Relaxed structures from a DFT study of H at the Σ5 (210)[001] symmetric tilt grain boundary in fcc Rh

They can include metastable forms and reference structures, such as a clean host or a free molecule. Learned potentials proposed many of the starting structures, and made any amorphous part.

A periodic cell (HRh150), relaxed in r2SCAN with the first 25 atoms held:
151
Lattice="9.5015 -4.2492 0 0 8.4984 0 0 0 26.248" pbc="T T T"
Rh 6.651 -1.635 1.146
Rh 0.95 2.614 1.146
Rh 4.751 2.614 1.146
Rh 8.551 2.614 1.146
Rh 2.85 6.863 1.146
Rh 8.551 -3.368 1.787
Rh 2.85 0.881 1.787
Rh 6.651 0.881 1.787
Rh 0.95 5.13 1.787
Rh 4.751 5.13 1.787
Rh 8.551 -3.421 24.378
Rh 2.85 0.828 24.378
Rh 6.651 0.828 24.378
Rh 0.95 5.077 24.378
Rh 4.751 5.077 24.378
Rh 6.651 -1.704 25.025
Rh 0.95 2.545 25.025
Rh 4.751 2.545 25.025
Rh 8.551 2.545 25.025
Rh 2.85 6.794 25.025
Rh 0.95 0.021 26.214
Rh 4.751 0.021 26.214
Rh 8.551 0.021 26.214
Rh 2.85 4.27 26.214
Rh 6.651 4.27 26.214
Rh 4.751 -0.818 2.691
Rh 8.552 -0.819 2.691
Rh 2.85 3.431 2.692
Rh 6.651 3.431 2.692
Rh 0.95 7.681 2.69
Rh 6.651 -2.541 3.576
Rh 0.95 1.708 3.576
Rh 4.751 1.708 3.576
Rh 8.552 1.708 3.575
Rh 2.85 5.957 3.575
Rh 2.85 0.024 4.375
Rh 6.651 0.024 4.375
Rh 0.95 4.273 4.375
Rh 4.75 4.274 4.376
Rh 8.551 4.274 4.375
Rh 4.751 -1.68 5.243
Rh 8.551 -1.681 5.244
Rh 2.85 2.568 5.244
Rh 6.65 2.569 5.243
Rh 0.95 6.819 5.242
Rh 0.95 0.873 6.122
Rh 4.751 0.873 6.122
Rh 8.553 0.874 6.119
Rh 2.849 5.123 6.119
Rh 6.651 5.123 6.122
Rh 2.851 -0.815 6.907
Rh 6.651 -0.816 6.91
Rh 0.95 3.432 6.91
Rh 4.751 3.433 6.909
Rh 8.55 3.434 6.907
Rh 8.551 -2.515 7.792
Rh 2.852 1.734 7.792
Rh 6.651 1.737 7.79
Rh 0.95 5.986 7.786
Rh 4.752 5.986 7.79
Rh 8.548 0.034 8.65
Rh 2.854 4.283 8.65
Rh 0.95 0.03 8.66
Rh 4.753 0.031 8.657
Rh 6.649 4.281 8.657
Rh 0.95 2.584 9.447
Rh 6.654 -1.653 9.459
Rh 4.747 2.596 9.458
Rh 8.549 2.595 9.454
Rh 2.853 6.845 9.454
Rh 8.542 -3.388 10.344
Rh 2.859 0.861 10.344
Rh 6.652 0.874 10.341
Rh 0.95 5.147 10.326
Rh 4.749 5.123 10.341
Rh 8.517 -0.832 11.25
Rh 2.884 3.418 11.249
Rh 4.756 -0.83 11.252
Rh 6.646 3.419 11.252
Rh 0.95 7.659 11.251
H 0.944 3.593 11.524
Rh 6.644 -2.557 11.901
Rh 0.95 1.652 11.905
Rh 4.757 1.693 11.901
Rh 8.534 1.717 11.904
Rh 2.868 5.967 11.904
Rh 2.854 -0.018 13.089
Rh 6.647 -0.014 13.095
Rh 4.758 4.235 13.095
Rh 8.551 4.231 13.089
Rh 0.952 4.268 13.178
Rh 6.653 -2.596 14.272
Rh 0.95 1.657 14.278
Rh 4.748 1.653 14.272
Rh 8.551 1.651 14.276
Rh 2.85 5.9 14.277
Rh 4.75 -0.869 14.913
Rh 8.545 -0.87 14.928
Rh 2.859 3.379 14.928
Rh 6.653 3.38 14.913
Rh 0.951 7.632 14.911
Rh 8.551 -3.42 15.822
Rh 2.85 0.829 15.822
Rh 6.649 0.831 15.822
Rh 0.95 5.084 15.835
Rh 4.753 5.08 15.822
Rh 6.65 -1.698 16.708
Rh 0.95 2.552 16.711
Rh 4.752 2.551 16.708
Rh 8.552 2.552 16.708
Rh 2.85 6.801 16.708
Rh 0.951 -0.015 17.505
Rh 4.751 -0.015 17.505
Rh 8.551 -0.014 17.51
Rh 2.852 4.235 17.51
Rh 6.652 4.234 17.505
Rh 8.551 -2.561 18.375
Rh 2.851 1.688 18.375
Rh 6.651 1.688 18.376
Rh 0.95 5.94 18.383
Rh 4.75 5.937 18.376
Rh 2.851 -0.866 19.256
Rh 6.651 -0.867 19.256
Rh 0.95 3.383 19.257
Rh 4.751 3.382 19.256
Rh 8.551 3.383 19.256
Rh 0.951 0.82 20.04
Rh 4.751 0.82 20.04
Rh 8.552 0.821 20.042
Rh 2.851 5.07 20.042
Rh 6.651 5.07 20.04
Rh 4.751 -1.732 20.924
Rh 8.552 -1.732 20.923
Rh 2.851 2.517 20.923
Rh 6.652 2.517 20.924
Rh 0.951 6.768 20.927
Rh 2.851 -0.03 21.792
Rh 6.651 -0.031 21.792
Rh 0.95 4.219 21.792
Rh 4.751 4.219 21.792
Rh 8.551 4.219 21.792
Rh 6.651 -2.597 22.586
Rh 0.951 1.653 22.586
Rh 4.751 1.652 22.586
Rh 8.552 1.653 22.587
Rh 2.851 5.902 22.587
Rh 4.751 -0.871 23.477
Rh 8.552 -0.871 23.476
Rh 2.851 3.378 23.476
Rh 6.651 3.378 23.476
Rh 0.951 7.628 23.477

A periodic cell (HRh149), relaxed in r2SCAN with the first 25 atoms held:
150
Lattice="9.5015 -4.2492 0 0 8.4984 0 0 0 26.248" pbc="T T T"
Rh 6.651 -1.635 1.146
Rh 0.95 2.614 1.146
Rh 4.751 2.614 1.146
Rh 8.551 2.614 1.146
Rh 2.85 6.863 1.146
Rh 8.551 -3.368 1.787
Rh 2.85 0.881 1.787
Rh 6.651 0.881 1.787
Rh 0.95 5.13 1.787
Rh 4.751 5.13 1.787
Rh 8.551 -3.421 24.378
Rh 2.85 0.828 24.378
Rh 6.651 0.828 24.378
Rh 0.95 5.077 24.378
Rh 4.751 5.077 24.378
Rh 6.651 -1.704 25.025
Rh 0.95 2.545 25.025
Rh 4.751 2.545 25.025
Rh 8.551 2.545 25.025
Rh 2.85 6.794 25.025
Rh 0.95 0.021 26.214
Rh 4.751 0.021 26.214
Rh 8.551 0.021 26.214
Rh 2.85 4.27 26.214
Rh 6.651 4.27 26.214
Rh 4.751 -0.813 2.699
Rh 8.552 -0.815 2.704
Rh 2.85 3.434 2.704
Rh 6.652 3.436 2.699
Rh 0.95 7.684 2.7
Rh 6.651 -2.532 3.587
Rh 0.95 1.718 3.589
Rh 4.75 1.718 3.588
Rh 8.552 1.715 3.589
Rh 2.85 5.964 3.589
Rh 2.849 0.035 4.388
Rh 6.65 0.034 4.391
Rh 0.95 4.28 4.401
Rh 4.752 4.284 4.391
Rh 8.552 4.284 4.388
Rh 4.749 -1.667 5.26
Rh 8.552 -1.668 5.267
Rh 2.849 2.582 5.267
Rh 6.651 2.582 5.26
Rh 0.95 6.83 5.261
Rh 0.95 0.89 6.146
Rh 4.748 0.891 6.144
Rh 8.551 0.886 6.149
Rh 2.851 5.135 6.149
Rh 6.654 5.141 6.144
Rh 2.849 -0.796 6.927
Rh 6.647 -0.797 6.935
Rh 4.754 3.453 6.935
Rh 8.553 3.453 6.927
Rh 0.95 3.444 6.963
Rh 8.556 -2.492 7.829
Rh 2.846 1.757 7.829
Rh 6.652 1.758 7.813
Rh 0.95 6.005 7.814
Rh 4.75 6.007 7.813
Rh 8.553 0.049 8.701
Rh 0.95 0.063 8.692
Rh 4.738 0.062 8.689
Rh 2.848 4.298 8.701
Rh 6.664 4.311 8.689
Rh 6.652 -1.624 9.482
Rh 4.75 2.626 9.482
Rh 8.556 2.628 9.476
Rh 2.845 6.878 9.476
Rh 0.95 2.607 9.554
Rh 8.577 -3.341 10.412
Rh 2.823 0.908 10.412
Rh 6.648 0.9 10.363
Rh 0.95 5.146 10.37
Rh 4.753 5.15 10.362
Rh 4.75 -0.8 11.268
Rh 8.559 -0.803 11.318
Rh 2.842 3.446 11.317
Rh 6.651 3.449 11.267
Rh 0.95 7.709 11.268
Rh 6.646 -2.514 11.913
Rh 4.755 1.735 11.913
Rh 8.545 1.736 11.908
Rh 2.857 5.985 11.908
Rh 0.951 1.746 12.16
Rh 2.864 -0.009 13.098
Rh 6.636 0 13.09
Rh 4.766 4.249 13.09
Rh 8.537 4.24 13.099
Rh 0.95 4.29 13.095
H 0.945 0.184 13.341
Rh 6.662 -2.61 14.277
Rh 4.737 1.639 14.277
Rh 8.54 1.64 14.271
Rh 2.859 5.889 14.271
Rh 4.746 -0.874 14.902
Rh 8.568 -0.897 14.872
Rh 2.834 3.352 14.872
Rh 6.656 3.375 14.903
Rh 0.95 7.647 14.928
Rh 8.594 -3.407 15.758
Rh 2.806 0.842 15.758
Rh 6.653 0.814 15.805
Rh 0.949 5.05 15.789
Rh 4.747 5.063 15.806
Rh 0.949 2.525 16.607
Rh 6.646 -1.715 16.686
Rh 4.755 2.534 16.686
Rh 8.556 2.55 16.685
Rh 2.844 6.799 16.685
Rh 0.95 -0.006 17.468
Rh 4.74 -0.019 17.488
Rh 8.554 -0.033 17.469
Rh 2.847 4.216 17.468
Rh 6.661 4.23 17.488
Rh 8.557 -2.567 18.338
Rh 2.844 1.682 18.338
Rh 6.652 1.681 18.361
Rh 0.95 5.929 18.354
Rh 4.748 5.93 18.361
Rh 2.846 -0.872 19.236
Rh 6.64 -0.871 19.221
Rh 0.949 3.371 19.21
Rh 4.761 3.379 19.221
Rh 8.554 3.377 19.236
Rh 0.95 0.821 20.019
Rh 4.746 0.819 20.026
Rh 8.548 0.811 20.015
Rh 2.854 5.06 20.015
Rh 6.655 5.068 20.026
Rh 4.749 -1.736 20.911
Rh 8.549 -1.735 20.902
Rh 2.853 2.514 20.902
Rh 6.653 2.514 20.911
Rh 0.95 6.764 20.907
Rh 2.849 -0.032 21.779
Rh 6.649 -0.033 21.776
Rh 0.95 4.21 21.758
Rh 4.752 4.216 21.776
Rh 8.552 4.218 21.779
Rh 6.651 -2.597 22.578
Rh 0.95 1.65 22.579
Rh 8.552 1.649 22.576
Rh 4.75 1.652 22.578
Rh 2.85 5.898 22.575
Rh 4.751 -0.872 23.468
Rh 8.552 -0.874 23.464
Rh 2.85 3.376 23.464
Rh 6.652 3.377 23.468
Rh 0.95 7.624 23.468

A slab (HRh150, net moment 7 μB), relaxed in r2SCAN with the first 25 atoms held:
151
Lattice="9.5015 -4.2492 0 0 8.4984 0 0 0 37.74" pbc="T T F"
Rh 8.548 -3.457 17.471
Rh 2.847 0.792 17.471
Rh 6.647 0.792 17.471
Rh 0.946 5.041 17.471
Rh 4.747 5.041 17.471
Rh 6.647 -1.758 18.122
Rh 0.947 2.491 18.122
Rh 4.747 2.491 18.122
Rh 8.548 2.491 18.122
Rh 2.847 6.74 18.122
Rh 0.947 0.028 19.313
Rh 4.747 0.028 19.313
Rh 8.548 0.028 19.313
Rh 2.847 4.278 19.313
Rh 6.647 4.278 19.313
Rh 6.647 -1.56 20.485
Rh 0.947 2.688 20.485
Rh 4.747 2.688 20.485
Rh 8.548 2.688 20.485
Rh 2.847 6.938 20.485
Rh 8.548 -3.306 21.118
Rh 2.847 0.943 21.118
Rh 6.647 0.943 21.118
Rh 0.946 5.192 21.118
Rh 4.747 5.192 21.118
Rh 2.845 -0.075 6.493
Rh 6.646 -0.075 6.493
Rh 0.945 4.174 6.493
Rh 4.746 4.174 6.493
Rh 8.546 4.174 6.493
Rh 6.646 -2.635 7.255
Rh 0.945 1.614 7.255
Rh 4.746 1.614 7.255
Rh 8.546 1.614 7.255
Rh 2.845 5.863 7.255
Rh 4.745 -0.954 8.011
Rh 8.545 -0.954 8.011
Rh 2.845 3.295 8.011
Rh 6.645 3.295 8.011
Rh 0.944 7.544 8.011
Rh 8.546 -3.464 8.923
Rh 2.845 0.785 8.923
Rh 6.646 0.785 8.923
Rh 0.945 5.035 8.923
Rh 4.745 5.035 8.923
Rh 6.646 -1.754 9.775
Rh 0.945 2.495 9.775
Rh 4.745 2.495 9.775
Rh 8.546 2.495 9.775
Rh 2.845 6.744 9.775
Rh 0.945 -0.071 10.594
Rh 4.746 -0.071 10.594
Rh 8.547 -0.071 10.594
Rh 2.846 4.179 10.594
Rh 6.646 4.179 10.594
Rh 8.546 -2.623 11.459
Rh 2.846 1.626 11.459
Rh 6.646 1.626 11.459
Rh 0.945 5.875 11.459
Rh 4.746 5.875 11.459
Rh 2.846 -0.931 12.316
Rh 6.647 -0.931 12.316
Rh 0.946 3.318 12.316
Rh 4.747 3.318 12.316
Rh 8.547 3.318 12.316
Rh 0.946 0.76 13.127
Rh 4.746 0.76 13.127
Rh 8.547 0.76 13.127
Rh 2.846 5.01 13.127
Rh 6.647 5.01 13.127
Rh 4.747 -1.781 14.017
Rh 8.547 -1.781 14.018
Rh 2.846 2.468 14.018
Rh 6.647 2.468 14.018
Rh 0.946 6.717 14.018
Rh 2.847 -0.082 14.872
Rh 6.648 -0.082 14.872
Rh 0.947 4.167 14.872
Rh 4.748 4.167 14.872
Rh 8.548 4.167 14.872
Rh 6.647 -2.648 15.671
Rh 0.946 1.601 15.67
Rh 4.747 1.601 15.67
Rh 8.547 1.601 15.671
Rh 2.846 5.851 15.67
Rh 4.747 -0.913 16.567
Rh 8.548 -0.913 16.567
Rh 2.847 3.337 16.567
Rh 6.648 3.337 16.567
Rh 0.947 7.586 16.567
Rh 4.747 -0.756 22.037
Rh 8.548 -0.757 22.039
Rh 2.848 3.492 22.038
Rh 6.648 3.492 22.037
Rh 0.947 7.742 22.037
Rh 6.647 -2.474 22.91
Rh 0.946 1.775 22.91
Rh 4.748 1.775 22.91
Rh 8.549 1.775 22.911
Rh 2.847 6.024 22.91
Rh 2.847 0.09 23.711
Rh 6.648 0.09 23.712
Rh 0.946 4.338 23.713
Rh 4.748 4.338 23.712
Rh 8.549 4.339 23.712
Rh 4.747 -1.619 24.595
Rh 8.549 -1.618 24.597
Rh 2.847 2.632 24.597
Rh 6.647 2.632 24.594
Rh 0.946 6.88 24.595
Rh 2.847 5.187 25.445
Rh 0.948 0.937 25.455
Rh 4.747 0.935 25.454
Rh 8.549 0.936 25.456
Rh 6.648 5.186 25.455
Rh 2.846 -0.752 26.269
Rh 6.647 -0.754 26.27
Rh 0.951 3.496 26.277
Rh 4.744 3.496 26.274
Rh 8.547 3.499 26.27
Rh 8.549 -2.449 27.144
Rh 2.846 1.803 27.145
Rh 6.651 1.799 27.137
Rh 0.948 6.05 27.141
Rh 4.744 6.052 27.143
Rh 0.945 0.115 27.979
Rh 4.745 0.113 27.977
Rh 8.549 0.112 27.975
Rh 2.845 4.359 27.988
Rh 6.637 4.357 27.969
Rh 6.651 -1.594 28.813
Rh 0.945 2.654 28.826
Rh 4.747 2.652 28.815
Rh 8.547 2.659 28.813
Rh 2.847 6.904 28.813
Rh 8.538 -3.331 29.732
Rh 2.851 0.917 29.723
Rh 6.644 0.919 29.725
Rh 0.942 5.175 29.719
Rh 4.745 5.167 29.723
Rh 4.749 -0.766 30.487
Rh 8.542 -0.761 30.485
Rh 2.858 3.495 30.535
Rh 6.646 3.489 30.483
Rh 0.944 7.732 30.487
Rh 6.642 -2.457 31.249
Rh 4.766 1.777 31.25
Rh 8.545 1.796 31.246
Rh 2.849 6.055 31.247
Rh 0.949 1.775 31.253
H 2.003 3.016 31.965

A slab (HRh150, net moment 7.8 μB), relaxed in r2SCAN with the first 25 atoms held:
151
Lattice="9.5015 -4.2492 0 0 8.4984 0 0 0 37.74" pbc="T T F"
Rh 8.548 -3.457 17.471
Rh 2.847 0.792 17.471
Rh 6.647 0.792 17.471
Rh 0.946 5.041 17.471
Rh 4.747 5.041 17.471
Rh 6.647 -1.758 18.122
Rh 0.947 2.491 18.122
Rh 4.747 2.491 18.122
Rh 8.548 2.491 18.122
Rh 2.847 6.74 18.122
Rh 0.947 0.028 19.313
Rh 4.747 0.028 19.313
Rh 8.548 0.028 19.313
Rh 2.847 4.278 19.313
Rh 6.647 4.278 19.313
Rh 6.647 -1.56 20.485
Rh 0.947 2.688 20.485
Rh 4.747 2.688 20.485
Rh 8.548 2.688 20.485
Rh 2.847 6.938 20.485
Rh 8.548 -3.306 21.118
Rh 2.847 0.943 21.118
Rh 6.647 0.943 21.118
Rh 0.946 5.192 21.118
Rh 4.747 5.192 21.118
Rh 2.845 -0.075 6.492
Rh 6.646 -0.075 6.492
Rh 0.945 4.174 6.492
Rh 4.746 4.174 6.492
Rh 8.546 4.174 6.492
Rh 6.646 -2.635 7.254
Rh 0.945 1.614 7.254
Rh 4.745 1.614 7.254
Rh 8.546 1.614 7.254
Rh 2.845 5.864 7.254
Rh 4.745 -0.954 8.01
Rh 8.545 -0.954 8.011
Rh 2.845 3.296 8.01
Rh 6.645 3.296 8.01
Rh 0.944 7.545 8.01
Rh 8.546 -3.464 8.922
Rh 2.845 0.786 8.922
Rh 6.646 0.786 8.922
Rh 0.945 5.035 8.922
Rh 4.745 5.035 8.922
Rh 6.646 -1.754 9.774
Rh 0.945 2.495 9.774
Rh 4.745 2.495 9.774
Rh 8.546 2.495 9.774
Rh 2.845 6.745 9.774
Rh 0.945 -0.07 10.594
Rh 4.746 -0.07 10.594
Rh 8.547 -0.07 10.594
Rh 2.846 4.179 10.594
Rh 6.646 4.179 10.594
Rh 8.546 -2.623 11.458
Rh 2.846 1.626 11.458
Rh 6.646 1.626 11.458
Rh 0.945 5.875 11.458
Rh 4.746 5.875 11.458
Rh 2.846 -0.931 12.315
Rh 6.647 -0.931 12.315
Rh 0.946 3.318 12.315
Rh 4.747 3.318 12.315
Rh 8.547 3.318 12.315
Rh 0.946 0.761 13.126
Rh 4.746 0.761 13.126
Rh 8.547 0.761 13.126
Rh 2.846 5.01 13.126
Rh 6.647 5.01 13.126
Rh 4.747 -1.781 14.017
Rh 8.547 -1.781 14.017
Rh 2.846 2.468 14.017
Rh 6.647 2.468 14.017
Rh 0.946 6.718 14.017
Rh 2.847 -0.082 14.871
Rh 6.648 -0.082 14.871
Rh 0.947 4.167 14.871
Rh 4.748 4.167 14.871
Rh 8.548 4.167 14.871
Rh 6.647 -2.648 15.67
Rh 0.946 1.601 15.67
Rh 4.747 1.601 15.67
Rh 8.547 1.602 15.67
Rh 2.846 5.851 15.67
Rh 4.747 -0.912 16.567
Rh 8.548 -0.913 16.567
Rh 2.847 3.337 16.567
Rh 6.648 3.337 16.567
Rh 0.947 7.586 16.567
Rh 4.747 -0.757 22.038
Rh 8.548 -0.758 22.037
Rh 2.848 3.492 22.038
Rh 6.648 3.493 22.036
Rh 0.946 7.742 22.037
Rh 6.648 -2.474 22.91
Rh 0.946 1.775 22.91
Rh 4.747 1.775 22.911
Rh 8.548 1.774 22.912
Rh 2.847 6.025 22.911
Rh 2.847 0.09 23.712
Rh 6.646 0.089 23.712
Rh 0.948 4.339 23.712
Rh 4.748 4.339 23.712
Rh 8.548 4.338 23.715
Rh 4.746 -1.618 24.595
Rh 8.547 -1.617 24.595
Rh 2.847 2.632 24.595
Rh 6.645 2.631 24.594
Rh 0.948 6.88 24.595
Rh 8.548 0.937 25.449
Rh 0.948 0.937 25.454
Rh 4.747 0.936 25.457
Rh 2.847 5.186 25.456
Rh 6.647 5.187 25.454
Rh 2.845 -0.751 26.272
Rh 6.647 -0.753 26.272
Rh 0.945 3.496 26.272
Rh 4.747 3.498 26.271
Rh 8.547 3.501 26.265
Rh 8.547 -2.444 27.144
Rh 2.849 1.802 27.139
Rh 6.65 1.802 27.142
Rh 0.943 6.051 27.142
Rh 4.743 6.051 27.14
Rh 0.944 0.114 27.977
Rh 4.751 0.113 27.98
Rh 8.546 0.111 27.98
Rh 2.84 4.362 27.98
Rh 6.648 4.364 27.977
Rh 6.646 -1.592 28.818
Rh 0.946 2.657 28.817
Rh 4.747 2.658 28.815
Rh 8.547 2.657 28.801
Rh 2.845 6.907 28.815
Rh 8.546 -3.328 29.732
Rh 2.848 0.92 29.72
Rh 6.651 0.928 29.72
Rh 0.94 5.177 29.72
Rh 4.743 5.169 29.72
Rh 4.744 -0.762 30.489
Rh 8.547 -0.794 30.527
Rh 2.848 3.488 30.489
Rh 6.649 3.485 30.488
Rh 0.943 7.735 30.489
Rh 4.745 1.791 31.246
Rh 2.847 6.04 31.247
Rh 6.63 -2.473 31.252
Rh 0.962 1.777 31.252
Rh 8.547 1.82 31.286
H 8.548 0.182 31.94

A slab (HRh150, net moment 7 μB), relaxed in r2SCAN with the first 25 atoms held:
151
Lattice="9.5015 -4.2492 0 0 8.4984 0 0 0 37.74" pbc="T T F"
Rh 8.548 -3.457 17.471
Rh 2.847 0.792 17.471
Rh 6.647 0.792 17.471
Rh 0.946 5.041 17.471
Rh 4.747 5.041 17.471
Rh 6.647 -1.758 18.122
Rh 0.947 2.491 18.122
Rh 4.747 2.491 18.122
Rh 8.548 2.491 18.122
Rh 2.847 6.74 18.122
Rh 0.947 0.028 19.313
Rh 4.747 0.028 19.313
Rh 8.548 0.028 19.313
Rh 2.847 4.278 19.313
Rh 6.647 4.278 19.313
Rh 6.647 -1.56 20.485
Rh 0.947 2.688 20.485
Rh 4.747 2.688 20.485
Rh 8.548 2.688 20.485
Rh 2.847 6.938 20.485
Rh 8.548 -3.306 21.118
Rh 2.847 0.943 21.118
Rh 6.647 0.943 21.118
Rh 0.946 5.192 21.118
Rh 4.747 5.192 21.118
H 9.388 1.152 5.78
Rh 2.848 -0.07 6.495
Rh 6.625 -0.089 6.491
Rh 0.942 4.16 6.487
Rh 4.75 4.175 6.493
Rh 8.543 4.188 6.495
Rh 8.535 1.627 7.212
Rh 6.643 -2.636 7.258
Rh 0.947 1.614 7.259
Rh 4.747 1.618 7.262
Rh 2.85 5.866 7.26
Rh 4.746 -0.952 8.015
Rh 8.541 -0.954 8.015
Rh 2.853 3.296 8.006
Rh 6.646 3.296 8.016
Rh 0.948 7.554 8.02
Rh 8.546 -3.464 8.924
Rh 2.846 0.789 8.925
Rh 6.645 0.781 8.923
Rh 0.946 5.033 8.912
Rh 4.741 5.034 8.925
Rh 6.647 -1.753 9.776
Rh 0.945 2.497 9.774
Rh 4.755 2.492 9.784
Rh 8.548 2.492 9.764
Rh 2.843 6.745 9.778
Rh 0.944 -0.071 10.595
Rh 4.742 -0.073 10.6
Rh 8.547 -0.069 10.591
Rh 2.844 4.178 10.593
Rh 6.65 4.18 10.593
Rh 8.547 -2.623 11.461
Rh 2.845 1.628 11.46
Rh 6.65 1.626 11.456
Rh 0.94 5.874 11.454
Rh 4.746 5.873 11.459
Rh 2.847 -0.931 12.315
Rh 6.647 -0.932 12.317
Rh 0.945 3.318 12.316
Rh 4.747 3.318 12.316
Rh 8.548 3.321 12.326
Rh 0.946 0.761 13.126
Rh 4.747 0.761 13.128
Rh 8.546 0.762 13.125
Rh 2.844 5.01 13.125
Rh 6.645 5.01 13.126
Rh 4.746 -1.78 14.017
Rh 8.547 -1.78 14.018
Rh 2.846 2.469 14.018
Rh 6.646 2.467 14.018
Rh 0.947 6.716 14.016
Rh 2.846 -0.082 14.871
Rh 6.647 -0.082 14.872
Rh 0.948 4.167 14.873
Rh 4.748 4.167 14.872
Rh 8.549 4.167 14.872
Rh 6.646 -2.647 15.671
Rh 0.947 1.602 15.671
Rh 4.746 1.601 15.671
Rh 8.546 1.601 15.671
Rh 2.846 5.851 15.669
Rh 4.747 -0.913 16.567
Rh 8.548 -0.912 16.567
Rh 2.848 3.337 16.567
Rh 6.647 3.337 16.568
Rh 0.948 7.586 16.568
Rh 4.747 -0.757 22.038
Rh 8.548 -0.757 22.038
Rh 2.847 3.492 22.038
Rh 6.648 3.492 22.038
Rh 0.947 7.742 22.038
Rh 6.648 -2.474 22.91
Rh 0.947 1.775 22.91
Rh 4.747 1.776 22.91
Rh 8.548 1.775 22.91
Rh 2.847 6.025 22.91
Rh 2.847 0.09 23.712
Rh 6.648 0.09 23.712
Rh 0.947 4.339 23.712
Rh 4.747 4.339 23.712
Rh 8.548 4.339 23.712
Rh 4.747 -1.618 24.595
Rh 8.547 -1.618 24.595
Rh 2.846 2.632 24.595
Rh 6.647 2.631 24.595
Rh 0.946 6.881 24.595
Rh 0.947 0.937 25.454
Rh 4.747 0.937 25.454
Rh 8.548 0.937 25.454
Rh 2.847 5.186 25.454
Rh 6.648 5.186 25.454
Rh 2.846 -0.752 26.271
Rh 6.647 -0.752 26.271
Rh 0.946 3.498 26.271
Rh 4.746 3.498 26.271
Rh 8.547 3.498 26.271
Rh 8.547 -2.447 27.142
Rh 2.846 1.802 27.142
Rh 6.647 1.802 27.142
Rh 0.946 6.052 27.142
Rh 4.747 6.052 27.142
Rh 0.945 0.113 27.977
Rh 4.746 0.113 27.977
Rh 8.547 0.113 27.977
Rh 2.846 4.362 27.977
Rh 6.646 4.363 27.977
Rh 6.646 -1.592 28.814
Rh 0.946 2.657 28.814
Rh 4.746 2.657 28.814
Rh 8.547 2.657 28.814
Rh 2.846 6.906 28.814
Rh 8.546 -3.331 29.727
Rh 2.845 0.918 29.727
Rh 6.646 0.919 29.727
Rh 0.945 5.168 29.727
Rh 4.745 5.168 29.727
Rh 4.746 -0.763 30.489
Rh 8.547 -0.763 30.489
Rh 2.846 3.486 30.489
Rh 6.646 3.486 30.489
Rh 0.945 7.735 30.489
Rh 6.647 -2.457 31.247
Rh 0.946 1.793 31.247
Rh 4.747 1.792 31.247
Rh 8.547 1.793 31.247
Rh 2.846 6.042 31.247
